Relaxed structures: Cs2Ag2HfSe3S

In Cs2Ag2HfSe3S, every Ag atom was replaced by Na or Au. Each began in the structure of Cs2Ag2HfSe3S, and the atoms and the lattice relaxed within its symmetry.

Cs2Ag2HfSe3S (P1), relaxed in r2SCAN (our DFT code):
9
Lattice="3.1543 -7.1969 -0.007 3.141 7.1912 -0.0306 -0.0375 -0.0103 6.2736" pbc="T T T"
Se 1.694 -1.511 1.413
Se 4.611 1.461 1.416
Cs 1.592 3.631 1.674
Ag 3.167 -0.03 3.127
Cs 1.572 -3.6 4.587
Se 1.662 1.476 4.812
S 4.473 -1.433 4.882
Ag 3.089 7.145 6.182
Hf 3.108 -0.024 6.251

Cs2Ag2HfSe3S (P1), relaxed in OFR2 (VASP):
9
Lattice="3.1005 -7.0655 -0.0033 3.0976 7.0643 -0.0319 -0.0352 -0.0125 6.1815" pbc="T T T"
Se 1.655 -1.506 1.408
Se 4.557 1.464 1.407
Cs 1.568 3.564 1.65
Ag 3.123 -0.028 3.082
Cs 1.536 -3.53 4.523
Se 1.624 1.473 4.727
S 4.422 -1.436 4.797
Ag 3.049 7.015 6.09
Hf 3.064 -0.024 6.159

Cs2Ag2HfSe3S (P1), relaxed in rev-vdW-DF2 (CP2K):
9
Lattice="3.1362 -7.1274 0.0034 3.1529 7.1348 -0.0395 -0.0361 -0.0187 6.27" pbc="T T T"
Se 1.686 -1.519 1.423
Se 4.625 1.486 1.414
Cs 1.597 3.604 1.676
Ag 3.183 -0.026 3.128
Cs 1.54 -3.555 4.595
Se 1.657 1.491 4.803
S 4.468 -1.464 4.882
Hf 3.109 -0.026 6.249
Ag 3.102 7.068 6.151

Cs2Na2HfSe3S (P1), relaxed in PBEsol (our DFT code):
9
Lattice="3.6231 -7.2102 0.6153 3.2132 7.0319 -0.5826 0.0242 -0.5632 6.8657" pbc="T T T"
Se 1.888 -1.687 1.236
Se 4.824 1.15 1.583
Cs 1.972 3.849 1.583
Na 3.105 -0.362 3.433
S 4.646 -1.811 5.277
Cs 2.381 -4.653 5.546
Se 1.959 1.073 5.617
Na 6.769 -0.841 6.779
Hf 3.351 -0.619 6.852

Cs2Au2HfSe3S (P1), relaxed in PBEsol (our DFT code):
9
Lattice="3.0456 -7.0445 0.0006 3.0501 7.0464 -0.0339 -0.0332 -0.0151 6.0878" pbc="T T T"
Hf 3.045 -0.002 -0.017
Se 1.596 -1.503 1.424
Se 4.519 1.467 1.423
Cs 1.54 3.561 1.61
Au 3.095 -0.041 3.035
Cs 1.493 -3.508 4.479
Se 1.558 1.465 4.62
S 4.385 -1.424 4.691
Au 3.005 6.97 5.98

Cs2Au2HfSe3S (P1), relaxed in OFR2 (VASP):
9
Lattice="3.0489 -7.0641 0.0042 3.0627 7.07 -0.034 -0.0297 -0.0167 6.1026" pbc="T T T"
Hf 3.051 -0.001 -0.013
Se 1.607 -1.508 1.423
Se 4.523 1.479 1.415
Cs 1.546 3.572 1.627
Au 3.113 -0.032 3.04
Cs 1.493 -3.518 4.483
Se 1.577 1.478 4.646
S 4.384 -1.442 4.72
Au 3.026 6.988 5.982

Cs2Au2HfSe3S (P1), relaxed in rev-vdW-DF2 (CP2K):
9
Lattice="3.0767 -7.1263 0.0101 3.1057 7.1387 -0.0424 -0.0322 -0.0228 6.1724" pbc="T T T"
Hf 3.086 0.002 -0.014
Se 1.629 -1.52 1.442
Se 4.585 1.495 1.424
Cs 1.573 3.614 1.642
Au 3.158 -0.022 3.078
Cs 4.599 3.593 4.501
Se 1.589 1.489 4.7
S 4.422 -1.461 4.775
Au 3.063 7.029 6.029

Cs2Au2HfSe3S (P1), held on the lattice of Cs2Ag2HfSe3S, relaxed in r2SCAN (our DFT code):
9
Lattice="3.1542 -7.1963 -0.0065 3.1413 7.1908 -0.0302 -0.0367 -0.0104 6.2742" pbc="T T T"
Hf 3.133 0.004 -0.006
Se 1.673 -1.487 1.447
Se 4.626 1.458 1.436
Cs 1.586 3.644 1.682
Au 3.223 -0.011 3.126
Cs 1.559 -3.592 4.603
Se 1.629 1.466 4.808
S 4.475 -1.407 4.87
Au 3.106 7.052 6.109

Cs2Au2HfSe3S (P1), held on the lattice of Cs2Ag2HfSe3S, relaxed in PBEsol (our DFT code):
9
Lattice="3.0915 -7.058 -0.0072 3.0806 7.0533 -0.03 -0.0371 -0.0099 6.1571" pbc="T T T"
Se 1.625 -1.492 1.428
Se 4.562 1.449 1.432
Cs 1.555 3.564 1.628
Au 3.128 -0.042 3.069
Cs 1.524 -3.516 4.524
Se 1.582 1.453 4.681
S 4.429 -1.404 4.75
Hf 3.045 -0.014 6.138
Au 3.029 6.984 6.055

Cs2Au2HfSe3S (P1), held on the lattice of Cs2Ag2HfSe3S, relaxed in OFR2 (VASP):
9
Lattice="3.0998 -7.0657 -0.0034 3.0982 7.0652 -0.0315 -0.0349 -0.0123 6.1811" pbc="T T T"
Hf 3.094 -0.003 -0.016
Se 1.641 -1.496 1.426
Se 4.571 1.459 1.424
Cs 1.565 3.571 1.65
Au 3.147 -0.031 3.078
Cs 1.526 -3.523 4.533
Se 1.603 1.464 4.716
S 4.433 -1.42 4.785
Au 3.054 6.986 6.065

Cs2Au2HfSe3S (P1), held on the lattice of Cs2Ag2HfSe3S, relaxed in rev-vdW-DF2 (CP2K):
9
Lattice="3.1354 -7.1288 0.0047 3.1539 7.1371 -0.0404 -0.0357 -0.0196 6.2706" pbc="T T T"
Hf 3.14 0.001 -0.018
Se 1.672 -1.506 1.446
Se 4.643 1.474 1.436
Cs 1.598 3.614 1.673
Au 3.204 -0.021 3.128
Cs 1.53 -3.55 4.606
Se 1.625 1.472 4.789
S 4.487 -1.435 4.859
Au 3.105 7.029 6.133
